Relaxed structures from a DFT study of the gas-phase addition MoOF4 + SiH4 → Mo(SiH3)(OH)F4

They can include metastable forms and fragments. Learned potentials proposed many of the starting structures.

A free molecule (4 F, 4 H, 1 Mo, 1 O and 1 Si atoms, singlet), relaxed in ωB97X-D3(BJ):
11
pbc="F F F"
Mo 0.35 0.637 0.686
F 0.618 1.774 -0.781
F -1.326 1.409 0.726
F 2.163 0.88 0.906
F 0.047 0.416 2.515
O 0.606 -1.219 0.707
H 1.008 -1.508 1.545
Si -0.74 -0.459 -1.328
H -1.66 -1.491 -0.804
H -1.461 0.585 -2.084
H 0.395 -1.024 -2.088
